Relaxed point defects in Ge2SnPbSe4 (Pm)

Each is one defect in a periodic cell, named by the atoms that it adds and removes. Nearby atoms may have rearranged, and its site needn't be the most stable one. Unless it was free, the lattice is the bulk crystal's, which may come from another functional.

One interstitial H atom (Ge12HPb6Se24Sn6, charge +1), relaxed in HSE06:
49
Lattice="0.0028 -4.0024 -9.0865 0 -12.0071 0 -11.4088 0 -4.6006" pbc="T T T"
Ge -10.058 -12.089 -12.825
Ge -10.132 -8.082 -12.753
Ge -10.114 -4.129 -12.755
Se -9.877 -10.105 -11.169
Se -9.898 -14.139 -11.141
Se -9.878 -6.155 -11.034
Sn -7.213 -14.203 -10.837
Sn -7.188 -10.106 -10.806
Sn -7.164 -6.167 -10.763
Se -4.038 -13.834 -9.577
Se -4.003 -9.854 -9.594
Se -4.02 -5.857 -9.586
H -10.572 -12.082 -9.188
Se -7.329 -12.199 -8.83
Se -7.336 -8.216 -8.815
Se -7.337 -4.184 -8.85
Ge -9.957 -8.063 -8.402
Ge -9.949 -4.117 -8.442
Ge -9.599 -12.132 -8.001
Pb -4.267 -7.869 -7.483
Pb -4.256 -3.864 -7.486
Pb -4.192 -11.854 -7.442
Se -1.387 -11.915 -7.026
Se -1.415 -7.92 -7.032
Se -1.408 -3.921 -7.046
Se -9.872 -6.106 -6.719
Se -9.839 -2.1 -6.674
Se -9.855 -10.193 -6.622
Sn -7.19 -6.138 -6.217
Sn -7.112 -10.145 -6.114
Sn -7.093 -2.172 -6.112
Ge -1.428 -13.974 -5.323
Ge -1.428 -9.946 -5.313
Ge -1.448 -5.958 -5.319
Se -4.021 -5.851 -5.059
Se -4.015 -9.852 -5.037
Se -4.011 -1.849 -5.045
Se -7.39 -8.173 -4.271
Se -7.391 -4.203 -4.268
Se -7.362 -12.213 -4.223
Pb -4.258 -11.872 -2.916
Pb -4.258 -7.855 -2.93
Pb -4.246 -3.872 -2.934
Se -1.443 -11.907 -2.512
Se -1.418 -7.904 -2.547
Se -1.408 -3.886 -2.539
Ge -1.472 -9.939 -0.828
Ge -1.424 -5.932 -0.85
Ge -1.45 -1.924 -0.824

One interstitial H atom (Ge12HPb6Se24Sn6, atomic moments summing to 0.6 μB), loosely relaxed in HSE06:
49
Lattice="0.0028 -4.0024 -9.0865 0 -12.0071 0 -11.4088 0 -4.6006" pbc="T T T"
Ge -9.959 -12.108 -12.879
Ge -10.003 -4.104 -12.86
Ge -10.037 -8.113 -12.784
Se -9.875 -14.158 -11.199
Se -9.879 -10.115 -11.155
Se -9.874 -6.099 -11.147
Sn -7.198 -14.185 -10.722
Sn -7.214 -10.162 -10.693
Sn -7.182 -6.166 -10.744
Se -4.032 -13.82 -9.629
Se -4.019 -9.833 -9.632
Se -4.013 -5.829 -9.626
H -10.546 -12.31 -9.146
Se -7.34 -8.194 -8.789
Se -7.335 -4.224 -8.797
Se -7.396 -12.246 -8.742
Ge -9.991 -4.185 -8.301
Ge -10.03 -8.031 -8.244
Ge -9.798 -12.158 -7.782
Pb -4.245 -11.842 -7.485
Pb -4.274 -7.848 -7.519
Pb -4.264 -3.839 -7.511
Se -1.407 -11.898 -7.115
Se -1.41 -7.903 -7.116
Se -1.414 -3.897 -7.138
Se -9.864 -6.103 -6.562
Se -9.904 -9.898 -6.471
Se -9.869 -2.328 -6.543
Sn -7.179 -10.121 -6.167
Sn -7.161 -6.158 -6.17
Sn -7.147 -2.214 -6.139
Ge -1.402 -13.941 -5.419
Ge -1.412 -9.931 -5.41
Ge -1.414 -5.926 -5.422
Se -4.018 -9.828 -5.085
Se -4.011 -5.823 -5.098
Se -4.009 -1.822 -5.085
Se -7.343 -12.212 -4.271
Se -7.318 -8.196 -4.221
Se -7.337 -4.24 -4.212
Pb -4.236 -11.841 -2.955
Pb -4.267 -7.829 -2.966
Pb -4.273 -3.843 -2.972
Se -1.419 -7.892 -2.563
Se -1.428 -3.902 -2.569
Se -1.372 -11.912 -2.502
Ge -1.432 -5.921 -0.865
Ge -1.44 -9.928 -0.829
Ge -1.431 -1.947 -0.831

One interstitial H atom (Ge12HPb6Se24Sn6, charge -1), loosely relaxed in HSE06:
49
Lattice="0.0028 -4.0024 -9.0865 0 -12.0071 0 -11.4088 0 -4.6006" pbc="T T T"
Ge -9.993 -12.06 -12.845
Ge -10.083 -8.068 -12.787
Ge -10.06 -4.053 -12.791
Se -9.93 -14.079 -11.136
Se -9.919 -10.111 -11.138
Se -9.899 -6.102 -11.112
Sn -7.236 -14.126 -10.689
Sn -7.229 -10.129 -10.698
Sn -7.202 -6.127 -10.671
Se -4.079 -9.812 -9.674
Se -4.072 -13.872 -9.552
Ge -1.496 -5.952 -9.601
Se -4.085 -5.901 -9.543
Se -7.45 -12.167 -8.764
Se -7.401 -8.181 -8.769
Se -7.391 -4.156 -8.77
Ge -10.106 -8.076 -8.199
Ge -10.142 -4.057 -8.192
Ge -10.179 -12.074 -8.099
Pb -4.409 -11.826 -7.539
Se -1.503 -11.807 -7.438
Pb -4.266 -7.912 -7.422
Pb -4.283 -3.875 -7.414
Se -1.455 -4.061 -7.302
Se -1.455 -7.857 -7.189
Se -9.907 -10.091 -6.47
Se -9.916 -6.1 -6.536
Se -9.926 -2.104 -6.476
Sn -7.198 -6.099 -6.185
Sn -7.225 -2.114 -6.166
Sn -7.208 -10.134 -6.142
Ge -1.484 -13.549 -5.536
Ge -1.427 -5.956 -5.545
Ge -1.46 -10.32 -5.389
Se -4.048 -5.881 -5.063
Se -4.028 -1.758 -5.111
Se -4.003 -9.942 -5.015
H -1.494 -12.009 -4.701
Se -7.358 -12.172 -4.217
Se -7.347 -8.161 -4.246
Se -7.372 -4.165 -4.237
Pb -4.23 -3.833 -2.984
Pb -4.262 -11.907 -2.862
Pb -4.247 -7.893 -2.923
Se -1.427 -3.881 -2.511
Se -1.434 -7.947 -2.44
Se -1.45 -11.897 -2.175
Ge -1.475 -5.897 -0.853
Ge -1.471 -9.94 -0.605
